Relaxed structures from a DFT study of the reaction Si-N + H2S → Si-SH + H-N of one molecule with one Si-N bond in amorphous Si3N4

They can include metastable forms, forms that only their symmetry keeps from distorting, and reference structures, such as a clean host or a free molecule. Many lattices were held, and may come from another functional. Learned potentials proposed many of the starting structures, and made any amorphous part.

A cell of the film with the gas or its products, at a minimum along the reaction's path (2 H, 64 N, 1 S and 48 Si atoms), relaxed in r2SCAN+rVV10:
115
Lattice="10.3632 -0.0408 -0.1365 -0.0434 10.8633 -0.0032 -0.1375 -0.0039 10.6154" pbc="T T T"
Si 5.671 2.201 0.123
N 7.345 10.531 0.213
N 2.225 7.449 0.336
N 1.86 2.36 0.449
N 4.713 3.625 0.395
Si 2.954 3.813 0.389
N 10.066 4.355 0.375
N 7.267 5.48 0.417
N 4.637 6.376 0.39
Si 1.355 8.964 0.4
N 2.537 10.182 0.797
Si 5.615 5.088 0.933
Si 9.021 7.889 0.931
N 9.13 1.81 0.952
Si 0.257 2.851 1.075
N 10.269 9.042 1.165
Si 8.764 5.041 1.283
Si 2.257 0.92 1.397
Si 3.257 6.623 1.42
N 2.615 5.031 1.696
N 6.299 1.799 1.779
N 7.528 8.177 1.799
Si 7.22 9.88 1.813
N 9.526 6.529 1.944
Si 7.929 2.195 2.231
N 3.586 1.438 2.337
N 0.92 0.569 2.384
N 8.138 3.901 2.413
N 5.599 10.144 2.563
N 0.864 3.153 2.672
N 5.564 5.193 2.7
Si 5.202 0.955 2.791
Si 0 10 2.779
N 3.753 7.388 2.876
N 8.594 10.241 2.859
Si 1.819 4.537 3.111
Si 7.515 7.573 3.442
Si 4.696 8.881 3.369
Si 6.987 4.586 3.455
Si -0.045 7.146 3.535
N 0.896 8.637 3.637
Si 0.72 1.711 3.679
Si 4.933 6.432 3.754
N 7.953 1.629 3.945
Si 3.369 2.158 3.907
N 5.915 7.856 4.001
N 3.051 3.868 4.131
H 10.246 4.466 4.082
N 0.913 5.772 4.107
N 7.631 5.986 4.085
Si 8.645 0.161 4.36
N 4.882 1.538 4.381
N 9.004 7.846 4.508
N 3.581 9.482 4.525
N -0.028 0.354 4.625
S 9.901 3.297 4.708
N 2.062 1.582 4.81
N 6.634 3.653 4.782
Si 2.041 8.703 4.898
Si 7.677 2.489 5.456
N 4.515 5.802 5.525
Si 3.399 4.324 5.724
Si 8.134 6.396 5.688
Si 1.209 0.526 5.818
H 0.382 3.545 5.867
Si 0.993 5.894 5.942
N 2.14 7.26 5.912
N 8.196 10.376 5.884
Si 5.146 1.751 6.042
Si 5.841 4.57 6.001
Si 8.848 8.807 6.04
N 9.66 5.678 6.248
Si 3.796 9.92 6.213
N 1.948 9.874 6.262
N 4.656 3.405 6.425
N 6.725 1.471 6.475
N 7.566 7.815 6.544
N 2.032 4.68 6.708
N 7.164 5.273 6.681
N 4.247 0.571 6.844
N 8.713 2.896 6.839
Si 3.636 7.109 6.791
N 4.665 8.505 6.797
Si 8.608 4.556 7.227
N 10.061 8.744 7.199
Si 7.582 0.26 7.356
N 0.57 0.822 7.354
Si 6.277 8.318 7.519
Si 9.796 1.954 7.835
Si 1.028 10.005 7.98
N 6.589 9.923 8.15
Si 1.965 3.724 8.278
Si 3.567 1.039 8.361
N 3.039 2.539 8.396
N 3.395 6.938 8.491
N 8.74 0.818 8.624
N 0.272 3.411 8.58
Si 9.988 7.867 8.711
N 2.616 10.49 8.684
N 8.536 5.076 8.81
N 6.165 7.074 8.775
N 0.477 6.381 8.899
Si 10.141 4.803 9.351
N 0.665 9.124 9.438
Si 7.528 6.27 9.516
Si 2.064 6.436 9.485
Si 4.701 7.34 9.62
N 2.23 4.743 9.679
Si 5.939 10.225 9.719
N 6.844 2.309 9.774
N 4.667 0.691 9.908
N 8.679 7.555 9.872
N 4.737 9.015 10.047
Si 3.469 10.162 10.104
Si 8.022 1.212 10.184

A cell of the film with the gas or its products, at a minimum along the reaction's path (2 H, 64 N, 1 S and 48 Si atoms), relaxed in r2SCAN+rVV10:
115
Lattice="10.3632 -0.0408 -0.1365 -0.0434 10.8633 -0.0032 -0.1375 -0.0039 10.6154" pbc="T T T"
Si 5.666 2.214 0.142
N 7.348 10.555 0.191
N 4.697 3.628 0.423
Si 2.935 3.828 0.425
N 10.056 4.362 0.374
N 7.252 5.495 0.411
N 4.605 6.374 0.401
N 2.196 7.44 0.361
Si 1.343 8.966 0.411
N 1.843 2.394 0.511
N 2.536 10.182 0.794
N 9.118 1.823 0.938
Si 5.604 5.098 0.936
Si 9.019 7.898 0.927
Si 0.225 2.859 1.105
N 10.255 9.056 1.169
Si 8.757 5.062 1.278
Si 2.256 0.919 1.392
Si 3.223 6.611 1.446
N 2.562 5.017 1.74
N 6.333 1.806 1.804
N 7.528 8.201 1.788
Si 7.219 9.904 1.795
N 9.516 6.538 1.941
Si 7.967 2.23 2.238
N 0.907 0.557 2.343
N 3.602 1.441 2.313
N 8.127 3.935 2.399
N 5.59 10.149 2.537
N 5.551 5.205 2.699
Si 5.211 0.953 2.773
N 0.696 3.144 2.763
Si 0.001 9.993 2.807
N 3.745 7.392 2.882
N 8.569 10.281 2.853
Si 1.714 4.53 3.146
Si 6.987 4.612 3.437
Si 7.513 7.6 3.431
Si 4.689 8.889 3.354
Si -0.049 7.119 3.542
N 0.906 8.601 3.62
Si 0.727 1.637 3.675
Si 4.937 6.449 3.753
Si 3.394 2.135 3.892
N 8.165 1.743 3.968
N 5.913 7.877 3.988
N 3.01 3.834 4.149
N 0.878 5.754 4.132
N 7.619 6.012 4.076
Si 8.68 0.183 4.358
N 4.918 1.545 4.366
N 8.996 7.865 4.506
N 3.584 9.48 4.521
N 0.02 0.216 4.576
N 2.14 1.408 4.732
H 9.846 3.983 4.721
N 6.639 3.669 4.759
H 1.387 3.506 4.893
Si 2.052 8.677 4.881
Si 7.634 2.489 5.435
S 0.245 3.083 5.43
N 4.531 5.804 5.494
Si 3.427 4.357 5.726
Si 8.129 6.431 5.673
Si 1.238 0.456 5.797
Si 0.988 5.89 5.936
N 2.137 7.254 5.904
N 8.205 10.409 5.878
Si 5.131 1.752 6.039
Si 5.849 4.585 5.98
Si 8.842 8.828 6.039
Si 3.795 9.906 6.21
N 9.65 5.71 6.252
N 1.962 9.828 6.278
N 4.671 3.413 6.415
N 6.716 1.481 6.463
N 7.551 7.844 6.535
N 8.735 2.955 6.687
N 7.154 5.307 6.666
N 4.241 0.566 6.838
N 2.118 4.777 6.76
Si 3.603 7.105 6.818
N 4.651 8.495 6.807
Si 8.603 4.594 7.193
N 10.046 8.749 7.205
Si 7.577 0.276 7.346
N 0.562 0.79 7.318
Si 6.264 8.324 7.521
Si 9.816 1.977 7.762
Si 1.025 9.99 7.982
N 6.585 9.939 8.141
Si 1.971 3.753 8.274
Si 3.557 1.045 8.357
N 3.014 2.539 8.372
N 0.263 3.426 8.549
N 3.373 6.963 8.519
N 8.722 0.898 8.581
Si 9.981 7.861 8.711
N 2.606 10.5 8.689
N 8.514 5.058 8.796
N 6.15 7.08 8.779
N 0.464 6.373 8.905
Si 10.12 4.794 9.344
N 0.666 9.112 9.44
Si 7.515 6.268 9.508
Si 2.046 6.435 9.506
Si 4.688 7.348 9.636
N 2.226 4.742 9.698
Si 5.935 10.239 9.712
N 6.821 2.337 9.772
N 4.66 0.701 9.91
N 8.671 7.549 9.867
N 4.739 9.025 10.051
Si 3.466 10.168 10.103
Si 8.011 1.25 10.166

A cell of the film with the gas or its products, at a minimum along the reaction's path (2 H, 64 N, 1 S and 48 Si atoms), relaxed in r2SCAN+rVV10:
115
Lattice="10.3632 -0.0408 -0.1365 -0.0434 10.8633 -0.0032 -0.1375 -0.0039 10.6154" pbc="T T T"
Si 5.666 2.212 0.105
N 7.362 10.535 0.215
N 2.237 7.455 0.34
N 4.717 3.639 0.389
Si 2.957 3.826 0.422
N 10.07 4.353 0.401
N 7.256 5.52 0.4
N 4.635 6.396 0.386
Si 1.377 8.968 0.393
N 1.869 2.36 0.463
N 2.544 10.201 0.789
Si 5.608 5.106 0.92
Si 9.038 7.893 0.925
N 9.14 1.809 0.959
Si 0.274 2.854 1.105
N 10.289 9.041 1.149
Si 8.743 5.057 1.252
Si 2.257 0.924 1.428
Si 3.259 6.629 1.43
N 6.272 1.789 1.74
N 2.618 5.042 1.721
N 7.533 8.171 1.78
Si 7.232 9.873 1.813
N 9.528 6.527 1.939
Si 7.892 2.179 2.191
N 8.034 3.903 2.315
N 0.916 0.566 2.417
N 3.589 1.428 2.364
N 5.616 10.144 2.564
N 0.934 3.143 2.686
N 5.53 5.217 2.685
Si 5.212 0.955 2.797
Si 0.011 9.979 2.767
N 3.751 7.409 2.88
N 8.618 10.195 2.866
Si 1.821 4.544 3.154
Si 6.942 4.602 3.413
Si 7.522 7.568 3.423
Si 4.708 8.889 3.37
H 9.441 3.973 3.458
Si -0.024 7.12 3.539
N 0.891 8.639 3.65
Si 0.693 1.723 3.711
Si 4.917 6.445 3.761
N 7.854 1.56 3.867
Si 3.373 2.154 3.932
N 5.925 7.854 3.994
N 3.083 3.867 4.145
N 0.944 5.782 4.108
N 7.642 5.973 4.051
Si 8.631 0.152 4.344
N 4.902 1.535 4.391
N 9.006 7.818 4.52
N 3.593 9.49 4.525
S 9.83 3.334 4.553
N -0.056 0.388 4.681
N 6.644 3.663 4.746
N 2.052 1.596 4.831
Si 2.052 8.699 4.905
Si 7.821 2.557 5.321
N 4.529 5.805 5.525
Si 8.158 6.409 5.648
Si 3.414 4.312 5.74
Si 1.207 0.539 5.835
Si 0.998 5.841 5.904
N 2.14 7.256 5.923
N 8.17 10.37 5.874
Si 5.247 1.782 6.035
Si 5.859 4.568 5.98
Si 8.852 8.81 6.043
Si 3.827 9.943 6.206
N 9.665 5.692 6.268
N 1.973 9.889 6.264
H 9.833 3.258 6.403
N 4.692 3.411 6.434
N 6.868 1.618 6.479
N 7.573 7.809 6.543
N 2.043 4.663 6.719
N 7.179 5.268 6.67
N 4.361 0.578 6.844
N 8.945 2.944 6.849
Si 3.638 7.121 6.791
N 4.675 8.518 6.795
N 10.073 8.755 7.195
Si 7.612 0.298 7.337
Si 8.614 4.655 7.268
N 0.614 0.806 7.399
Si 6.288 8.342 7.508
Si 9.905 1.897 7.978
Si 1.08 9.989 7.973
N 6.612 9.959 8.137
Si 3.623 1.041 8.344
Si 2.008 3.728 8.291
N 3.07 2.532 8.386
N 3.407 6.951 8.492
N 8.756 0.829 8.651
N 0.332 3.385 8.669
Si 10.01 7.872 8.703
N 2.669 10.487 8.663
N 6.176 7.101 8.769
N 8.555 5.083 8.854
N 0.491 6.38 8.916
Si 10.18 4.804 9.386
N 0.705 9.118 9.425
Si 7.534 6.309 9.517
Si 2.084 6.443 9.491
Si 4.71 7.36 9.619
N 2.253 4.751 9.696
Si 5.961 10.238 9.713
N 6.855 2.316 9.769
N 4.69 0.704 9.903
N 8.694 7.579 9.862
N 4.758 9.033 10.05
Si 3.49 10.182 10.105
Si 8.025 1.218 10.202

A cell of the film after the reaction (2 H, 64 N, 1 S and 48 Si atoms), relaxed in r2SCAN+rVV10:
115
Lattice="10.3632 -0.0408 -0.1365 -0.0434 10.8633 -0.0032 -0.1375 -0.0039 10.6154" pbc="T T T"
Si 5.691 2.217 0.062
N 7.362 10.535 0.177
N 2.24 7.448 0.337
N 4.728 3.637 0.363
Si 2.957 3.824 0.405
N 10.082 4.348 0.366
N 7.281 5.496 0.419
N 4.641 6.381 0.393
Si 1.384 8.972 0.395
N 1.863 2.384 0.471
N 2.561 10.2 0.771
N 9.134 1.81 0.913
Si 5.626 5.094 0.926
Si 9.067 7.907 0.926
Si 0.257 2.85 1.093
Si 8.787 5.05 1.272
N -0.054 9.095 1.302
Si 2.266 0.927 1.386
Si 3.252 6.607 1.431
N 6.324 1.808 1.709
N 2.599 5.015 1.724
N 7.546 8.171 1.756
Si 7.238 9.874 1.777
N 9.553 6.532 1.927
Si 7.95 2.194 2.193
N 3.609 1.443 2.303
N 0.921 0.581 2.353
N 8.155 3.903 2.388
N 5.616 10.146 2.521
Si 5.23 0.965 2.735
N 0.775 3.155 2.722
N 5.565 5.172 2.694
Si 0.038 9.998 2.806
N 8.605 10.207 2.824
N 3.768 7.384 2.871
Si 1.764 4.515 3.15
Si 4.715 8.883 3.341
Si 7.007 4.585 3.427
Si 7.536 7.582 3.399
Si -0.012 7.109 3.53
N 0.932 8.596 3.623
Si 0.707 1.691 3.687
Si 4.95 6.43 3.744
N 7.982 1.609 3.87
Si 3.39 2.136 3.883
N 7.645 5.994 4.039
N 5.939 7.859 3.967
N 3.035 3.831 4.133
H 9.595 3.942 4.126
N 0.903 5.737 4.115
Si 8.659 0.138 4.308
N 4.932 1.554 4.328
N 9.026 7.829 4.495
N 3.607 9.473 4.508
N 0.009 0.221 4.559
N 2.103 1.489 4.751
N 6.741 3.665 4.785
Si 2.076 8.662 4.884
S 10.062 3.078 5.041
Si 7.823 2.502 5.399
N 4.545 5.786 5.489
Si 8.148 6.437 5.628
Si 3.436 4.303 5.708
Si 1.24 0.471 5.764
N 8.245 10.368 5.848
Si 1.01 5.828 5.9
N 2.156 7.229 5.901
Si 5.231 1.744 5.982
Si 5.887 4.579 5.97
Si 8.891 8.805 6.019
N 9.665 5.702 6.238
Si 3.833 9.914 6.19
N 1.987 9.847 6.258
N 6.822 1.441 6.386
N 4.723 3.393 6.386
N 7.589 7.84 6.519
N 2.098 4.692 6.716
N 7.159 5.352 6.671
N 4.317 0.572 6.804
Si 3.643 7.093 6.786
N 4.683 8.491 6.785
N 8.488 2.992 7.114
Si 8.618 4.729 7.247
N 10.087 8.754 7.193
Si 7.631 0.224 7.308
N 0.582 0.83 7.286
Si 6.297 8.315 7.501
H 7.731 2.823 7.83
Si 9.872 1.956 7.855
Si 1.061 9.997 7.957
N 6.616 9.926 8.12
Si 3.613 1.056 8.312
Si 2.013 3.74 8.256
N 3.088 2.556 8.378
N 0.315 3.422 8.55
N 3.42 6.935 8.49
N 8.785 0.812 8.597
Si 10.018 7.879 8.706
N 2.636 10.528 8.652
N 8.571 5.14 8.843
N 6.189 7.098 8.785
N 0.503 6.394 8.892
Si 10.192 4.814 9.355
N 0.712 9.127 9.423
Si 7.551 6.321 9.543
Si 2.087 6.444 9.483
Si 4.715 7.35 9.622
N 6.867 2.297 9.687
N 2.226 4.746 9.685
Si 5.956 10.23 9.684
N 4.698 0.704 9.867
N 8.707 7.601 9.868
N 4.745 9.032 10.021
Si 3.484 10.19 10.074
Si 8.044 1.198 10.156

A cell of the film after the reaction (2 H, 64 N, 1 S and 48 Si atoms), relaxed in r2SCAN+rVV10:
115
Lattice="10.575 -0.0639 0.2611 -0.0641 10.5987 0.2634 0.2628 0.2641 11.0132" pbc="T T T"
Si 6.786 3.43 0.27
N 5.778 4.841 0.272
N 1.941 1.428 0.386
Si 9.303 5.022 0.445
Si 6.713 6.347 0.369
Si 4.982 8.941 0.358
N 1.413 6.874 0.726
Si 4.151 4.859 0.942
N 8.35 3.71 0.96
Si 2.833 7.752 1.229
Si 5.286 1.182 1.281
N 6.391 2.451 1.61
N 7.999 9.36 1.621
N 4.017 6.448 1.714
Si 2.63 2.052 1.837
N 3.432 3.636 1.959
N 9.546 5.739 1.993
N 10.368 10.501 1.991
N 6.838 6.516 2.094
N 4.838 8.771 2.07
N 3.829 0.842 2.203
Si 0.448 6.564 2.175
H 7.539 8.658 2.199
N 2.296 9.038 2.317
Si 7.917 2.858 2.444
Si 5.309 7.173 2.635
Si 8.705 10.514 2.747
Si 0.732 9.563 2.78
S 6.369 0.19 2.93
N 1.447 2.611 3.006
Si 8.102 5.692 2.981
Si 3.714 9.775 2.969
N 9.026 1.644 3.068
Si 2.358 4.131 3.202
N 1.471 5.662 3.248
N 10.565 7.956 3.218
H 6.063 1.294 3.629
Si 0.095 1.748 3.647
N 7.573 4.108 3.624
N 8.486 9.489 4.136
N 0.553 10.659 4.21
N 8.348 6.678 4.347
N 5.365 7.146 4.34
Si 9.379 8.048 4.409
N 3.788 9.347 4.613
N 3.097 4.556 4.716
Si 1.887 5.77 4.957
Si 6.769 3.847 5.168
Si 6.887 6.871 5.223
Si 4.084 7.784 5.342
N 10.407 2.3 5.547
N 5.255 2.945 5.456
N 6.271 0.149 5.619
Si 7.623 9.828 5.587
N 0.633 4.992 5.79
N 6.462 5.366 5.908
N 2.646 7.019 5.889
N 10.206 8.406 5.893
Si 4.641 9.98 5.943
Si 3.776 3.683 6.016
Si 10.597 10.116 6.054
N 7.695 2.846 6.227
N 7.288 8.231 6.209
N 3.992 0.707 6.342
Si 0.815 3.363 6.317
Si 5.529 1.51 6.4
Si 9.006 1.8 6.358
N 2.392 2.703 6.526
N 8.89 10.673 6.453
N 4.72 8.479 6.808
N 1.023 0.23 6.908
Si 2.575 1.08 7.157
Si 9.757 7.725 7.396
N 4.314 4.563 7.507
Si 5.87 5.295 7.514
Si 10.417 5.398 7.5
N 8.874 6.224 7.529
N 0.532 6.933 7.642
Si 2.147 7.33 7.599
Si 6.25 8.329 7.637
N 5.944 1.849 8.035
Si 7.376 2.829 8.024
N 8.792 1.679 8.081
N 10.603 3.792 8.135
N 7.066 4.437 8.427
N 6.28 6.759 8.368
N 2.137 8.844 8.376
N 9.662 9.046 8.465
N 6.844 9.623 8.49
Si 0.637 9.727 8.546
Si 8.378 10.234 8.472
N 3.207 0.766 8.842
Si 7.797 5.949 8.804
N 2.549 6.21 8.784
Si 3.353 4.739 8.936
N 2.381 3.311 9.2
Si 0.694 3.549 9.449
Si 5.917 1.499 9.695
Si 2.699 9.772 9.7
Si 8.947 1.654 9.801
Si 3.179 2.032 10.027
N 7.408 2.478 10.026
N 1.044 10.192 10.157
N 8.646 10.601 10.196
N 10.452 2.104 10.416
N 0.484 5.006 10.406
Si 1.935 6.023 10.444
N 8.39 6.171 10.439
N 3.433 5.156 10.625
N 4.761 2.259 10.695
N 3.683 8.93 10.811
N 6.588 8.249 10.921
Si 0.739 0.864 11.02
Si 7.59 9.695 11.115
N 6.034 10.764 11.15

A cell of the film with the gas or its products, at a minimum along the reaction's path (2 H, 64 N, 1 S and 48 Si atoms), relaxed in r2SCAN+rVV10:
115
Lattice="10.575 -0.0639 0.2611 -0.0641 10.5987 0.2634 0.2628 0.2641 11.0132" pbc="T T T"
N 5.807 4.928 0.286
Si 6.705 3.422 0.374
Si 6.779 6.461 0.352
Si 4.927 9.054 0.367
N 2.036 1.39 0.451
Si 9.27 5.05 0.499
N 1.373 6.884 0.712
Si 4.184 4.972 0.915
N 8.284 3.774 1.006
Si 2.758 7.788 1.203
Si 5.805 0.887 1.546
N 7.375 0.014 1.561
N 4.06 6.607 1.66
Si 2.885 2.089 1.832
N 6.407 2.449 1.804
N 3.529 3.739 1.943
N 10.251 10.45 1.898
N 9.569 5.74 2.043
N 6.902 6.614 2.07
N 4.962 8.944 2.108
N 4.144 0.852 2.226
Si 0.46 6.58 2.203
N 2.29 9.104 2.285
Si 8.811 0.143 2.496
Si 7.96 2.957 2.512
Si 5.393 7.308 2.604
Si 0.716 9.611 2.728
Si 3.72 9.816 2.934
N 1.625 2.629 3.021
Si 8.115 5.763 2.996
N 9.113 1.778 3.112
Si 2.457 4.191 3.216
N 10.554 8.008 3.153
N 1.547 5.728 3.266
Si 0.214 1.856 3.675
N 7.612 4.201 3.667
N 0.669 0.139 3.847
N 8.393 9.547 3.953
N 8.376 6.748 4.345
N 5.428 7.212 4.305
Si 9.348 8.148 4.32
N 3.772 9.396 4.558
N 3.203 4.633 4.724
Si 2.001 5.848 4.988
Si 6.838 3.929 5.206
Si 6.934 6.957 5.233
N 6.31 0.309 5.292
Si 4.142 7.852 5.302
N 5.332 3.047 5.485
Si 7.677 9.956 5.477
N 10.518 2.398 5.565
N 0.778 5.06 5.834
N 10.211 8.521 5.772
Si 4.726 10.082 5.78
N 9.043 0.232 5.917
N 6.504 5.448 5.932
N 2.759 7.079 5.951
Si 10.631 10.202 5.959
Si 3.864 3.776 6.052
N 7.804 2.925 6.248
N 7.439 8.34 6.188
N 4.073 0.748 6.296
Si 5.6 1.568 6.331
Si 9.1 1.855 6.357
Si 0.901 3.44 6.357
N 2.485 2.775 6.563
N 4.925 8.605 6.62
N 1.079 0.281 6.828
Si 2.649 1.116 7.118
Si 9.709 7.837 7.265
Si 10.545 5.517 7.504
N 8.971 6.242 7.458
N 0.533 7.136 7.51
N 4.391 4.641 7.583
Si 6.008 5.324 7.565
Si 6.368 8.416 7.604
Si 2.165 7.382 7.704
H 4.422 6.772 7.928
N 6.015 1.881 7.976
Si 7.436 2.845 8
N 8.802 1.586 8.124
N 10.574 3.857 8.122
N 6.569 6.812 8.303
N 9.6 9.18 8.365
N 6.789 9.792 8.4
N 7.198 4.452 8.462
N 1.99 8.901 8.476
Si 0.571 9.851 8.495
Si 8.316 10.274 8.647
N 2.203 5.963 8.699
N 3.228 0.807 8.817
Si 7.978 5.965 8.786
S 4.291 7.743 8.829
Si 3.307 4.676 8.96
N 2.278 3.319 9.249
Si 0.615 3.596 9.445
Si 5.806 1.694 9.666
Si 2.61 9.889 9.726
H 4.237 6.842 9.846
Si 8.902 1.682 9.892
Si 3.17 2.092 10.007
N 7.375 2.497 10.111
N 0.971 10.362 10.116
N 8.626 10.6 10.342
N 4.688 2.672 10.408
Si 1.831 5.994 10.432
N 10.401 2.181 10.487
N 0.421 4.982 10.483
N 8.461 6.258 10.453
N 3.429 5.314 10.596
N 5.913 0.319 10.839
N 3.599 9.072 10.886
Si 0.737 0.963 11.041
N 6.646 8.446 11.01
Si 7.449 10.014 11.348

A cell of the film with the gas or its products, at a minimum along the reaction's path (2 H, 64 N, 1 S and 48 Si atoms), relaxed in r2SCAN+rVV10:
115
Lattice="10.575 -0.0639 0.2611 -0.0641 10.5987 0.2634 0.2628 0.2641 11.0132" pbc="T T T"
N 5.778 4.897 0.285
N 2.033 1.355 0.427
Si 6.701 3.414 0.358
Si 9.248 5.055 0.439
Si 6.725 6.457 0.353
Si 4.961 9.074 0.428
N 1.381 6.889 0.68
Si 4.149 4.931 0.904
N 8.291 3.759 0.97
Si 2.756 7.797 1.214
N 7.394 0.023 1.575
Si 5.816 0.88 1.554
N 4.014 6.572 1.687
Si 2.88 2.042 1.817
N 6.415 2.441 1.786
N 3.526 3.691 1.943
N 10.264 10.41 1.878
N 9.542 5.749 1.984
N 6.852 6.56 2.079
N 4.15 0.819 2.232
Si 0.447 6.558 2.158
N 4.975 8.913 2.159
N 2.291 9.061 2.353
Si 8.833 0.121 2.49
Si 7.981 2.934 2.478
Si 5.353 7.261 2.626
Si 0.714 9.576 2.732
N 1.613 2.576 3.005
Si 8.102 5.732 2.964
Si 3.728 9.787 2.974
N 9.127 1.754 3.097
N 10.548 7.973 3.144
Si 2.43 4.142 3.187
N 1.499 5.668 3.228
N 7.635 4.162 3.644
Si 0.208 1.815 3.671
N 0.647 0.097 3.847
N 8.4 9.52 3.937
N 8.361 6.714 4.316
N 5.387 7.176 4.33
Si 9.337 8.109 4.302
N 3.769 9.361 4.601
N 3.155 4.59 4.7
Si 1.945 5.797 4.944
Si 6.835 3.878 5.169
Si 6.915 6.909 5.197
N 6.287 0.243 5.318
Si 4.112 7.812 5.337
N 5.318 3.005 5.448
Si 7.664 9.922 5.45
N 10.502 2.345 5.565
N 0.716 5.035 5.813
N 10.185 8.468 5.771
Si 4.697 10.028 5.843
N 9.027 0.182 5.918
N 6.497 5.396 5.878
N 2.697 7.035 5.908
Si 3.834 3.723 6.011
Si 10.617 10.152 5.956
N 7.386 8.31 6.128
N 7.784 2.881 6.234
N 4.063 0.736 6.293
Si 5.594 1.539 6.317
Si 0.868 3.413 6.341
Si 9.079 1.808 6.352
N 2.448 2.734 6.527
N 4.82 8.543 6.734
N 1.107 0.18 6.812
Si 2.634 1.086 7.103
Si 9.681 7.805 7.269
N 4.354 4.585 7.526
Si 5.943 5.29 7.484
Si 10.469 5.476 7.486
N 8.906 6.236 7.456
N 0.486 7.084 7.543
Si 6.354 8.384 7.536
Si 2.119 7.296 7.615
N 6.014 1.832 7.966
Si 7.416 2.825 7.997
N 8.796 1.553 8.11
N 10.538 3.829 8.107
N 6.452 6.799 8.216
N 7.125 4.442 8.418
N 9.633 9.139 8.371
N 6.815 9.702 8.403
N 2.147 8.794 8.469
Si 0.651 9.733 8.472
N 2.255 5.938 8.639
Si 8.335 10.226 8.654
N 3.222 0.784 8.79
Si 7.872 5.962 8.759
H 4.576 6.466 8.813
Si 3.295 4.612 8.927
H 4.698 8.38 9.013
N 2.249 3.267 9.197
Si 0.602 3.578 9.43
Si 5.807 1.673 9.66
Si 2.663 9.863 9.721
S 4.309 7.332 9.768
Si 8.909 1.666 9.869
Si 3.157 2.063 9.982
N 7.38 2.5 10.073
N 1.002 10.281 10.083
N 8.646 10.587 10.338
N 4.673 2.648 10.376
N 0.408 5.007 10.417
Si 1.854 6.005 10.385
N 8.389 6.246 10.416
N 10.412 2.147 10.469
N 3.369 5.176 10.596
N 5.953 0.327 10.859
Si 0.746 0.905 11.004
N 3.599 9.251 11.014
N 6.698 8.477 11.074
Si 7.488 10.016 11.373

A cell of the film after the reaction (2 H, 64 N, 1 S and 48 Si atoms), relaxed in r2SCAN+rVV10:
115
Lattice="10.575 -0.0639 0.2611 -0.0641 10.5987 0.2634 0.2628 0.2641 11.0132" pbc="T T T"
N 5.805 4.891 0.316
N 2.025 1.384 0.42
Si 6.71 3.398 0.387
Si 6.794 6.425 0.385
Si 9.275 5.012 0.46
N 1.346 6.864 0.746
Si 4.174 4.947 0.935
N 8.311 3.712 0.992
Si 2.707 7.769 1.295
Si 5.813 0.801 1.525
N 4.032 6.577 1.683
Si 2.886 2.04 1.805
N 6.418 2.377 1.782
N 7.347 10.564 1.803
N 10.273 10.393 1.908
N 3.528 3.688 1.957
N 9.532 5.695 2.018
N 6.876 6.542 2.099
N 4.98 8.916 2.067
N 4.141 0.803 2.187
Si 0.414 6.529 2.196
Si 8.819 0.08 2.503
Si 7.964 2.892 2.499
N 2.257 8.991 2.474
Si 5.376 7.285 2.584
Si 0.693 9.54 2.781
Si 3.731 9.771 2.907
N 1.613 2.547 3.012
Si 8.091 5.699 2.997
N 9.104 1.714 3.125
Si 2.425 4.117 3.199
N 1.487 5.64 3.237
N 10.498 7.944 3.177
Si 0.201 1.786 3.668
N 7.598 4.128 3.661
N 8.38 9.511 3.999
N 0.539 10.67 4.153
N 5.375 7.148 4.28
Si 9.306 8.081 4.35
N 8.338 6.682 4.355
N 3.782 9.373 4.534
N 3.135 4.572 4.72
Si 1.912 5.772 4.941
Si 6.792 3.868 5.188
Si 6.871 6.893 5.206
Si 4.074 7.798 5.232
N 6.267 0.235 5.33
N 5.282 2.985 5.482
Si 7.624 9.873 5.514
N 10.478 2.327 5.554
N 0.68 4.994 5.796
N 2.647 7.05 5.848
N 10.164 8.44 5.822
Si 4.676 10.004 5.797
N 6.452 5.387 5.904
Si 3.803 3.716 6.04
Si 10.599 10.129 5.999
N 8.988 0.131 6.053
N 7.751 2.861 6.24
N 7.336 8.257 6.185
N 4.04 0.673 6.331
Si 5.551 1.513 6.326
Si 9.062 1.814 6.338
Si 0.86 3.379 6.34
N 2.433 2.709 6.534
N 4.804 8.484 6.6
N 1.05 0.214 6.841
Si 2.605 1.071 7.13
Si 9.709 7.748 7.322
N 4.325 4.581 7.538
Si 5.897 5.278 7.516
Si 10.411 5.414 7.464
N 8.87 6.215 7.491
N 0.499 6.97 7.567
Si 2.112 7.339 7.561
Si 6.227 8.313 7.588
N 6.017 1.758 7.995
Si 7.401 2.797 8.004
N 8.829 1.594 8.113
N 10.55 3.802 8.115
N 6.971 9.755 8.197
N 6.368 6.736 8.328
N 7.093 4.402 8.417
N 2.083 8.827 8.395
N 9.657 9.076 8.417
Si 0.643 9.75 8.509
Si 8.505 10.324 8.524
H 6.291 10.439 8.51
N 2.507 6.205 8.75
N 3.141 0.823 8.81
Si 7.836 5.911 8.793
Si 3.352 4.733 8.973
N 2.288 3.377 9.207
S 4.768 8.756 9.165
H 4.156 7.568 9.344
Si 0.628 3.586 9.442
Si 5.798 1.698 9.711
Si 2.708 9.802 9.697
Si 8.912 1.672 9.895
Si 3.138 2.109 9.972
N 7.378 2.499 10.087
N 1.007 10.258 10.1
N 8.608 10.593 10.269
N 4.663 2.667 10.4
N 0.443 5.031 10.4
Si 1.889 6.05 10.434
N 8.417 6.178 10.427
N 10.432 2.14 10.469
N 3.422 5.269 10.634
N 5.939 0.274 10.806
Si 0.766 0.877 11.014
N 6.774 8.405 11.083
N 3.421 9.18 11.138
Si 5.158 9.23 11.267
Si 7.486 9.959 11.336
